Relaxed structures: P-3m1 ZrS2(0001) on P-3m1 ZrSe2(0001)

1 cell of ZrS2(0001) on 1 of ZrSe2(0001), with [1-210] along [11-20]; the film is strained by +3.2% and +3.2% in the plane and −1.7% along its normal. The learned potential PET-MAD placed the film on the substrate, for up to three pairs of terminations. DFT then relaxed up to 6 Å on each side of the interface, with the rest of the substrate held and the rest of the film rigid, and the same atoms of each slab alone.

The interface (8 S, 8 Se and 8 Zr atoms), relaxed in r2SCAN+rVV10:
24
Lattice="3.7959 0 0 -1.898 3.2873 0 0 0 57.6" pbc="T T F"
Se 1.899 1.095 6.537
Zr 1.893 3.279 8.099
Se -0.002 2.193 9.657
Se 1.898 1.096 12.675
Zr 0 0 14.243
Se 0 2.192 15.81
Se 1.898 1.096 18.868
Zr 0 0 20.435
Se 0 2.192 22.003
Se 1.906 1.096 25.006
Zr 0.008 0 26.569
Se 0.007 2.192 28.132
S 1.907 1.118 31.116
Zr 0.009 0.022 32.5
S 0.009 2.215 33.883
S 1.902 1.14 36.852
Zr 0.004 0.044 38.241
S 0.004 2.236 39.63
S 1.902 1.14 42.607
Zr 0.004 0.044 43.996
S 0.004 2.236 45.385
S 1.906 1.133 48.33
Zr 0.013 0.032 49.715
S 0.01 2.233 51.099

The strained slab of P-3m1 ZrS2(0001) alone (8 S and 4 Zr atoms), relaxed in r2SCAN+rVV10:
12
Lattice="3.7959 0 0 -1.898 3.2873 0 0 0 33.6" pbc="T T F"
S 1.898 1.139 6.825
Zr -0.001 0.041 8.21
S 0 2.237 9.594
S 1.9 1.149 12.528
Zr 0.001 0.053 13.917
S 0.001 2.245 15.306
S 1.9 1.149 18.283
Zr 0.001 0.053 19.672
S 0.001 2.245 21.061
S 1.904 1.142 24.006
Zr 0.011 0.041 25.391
S 0.008 2.242 26.775
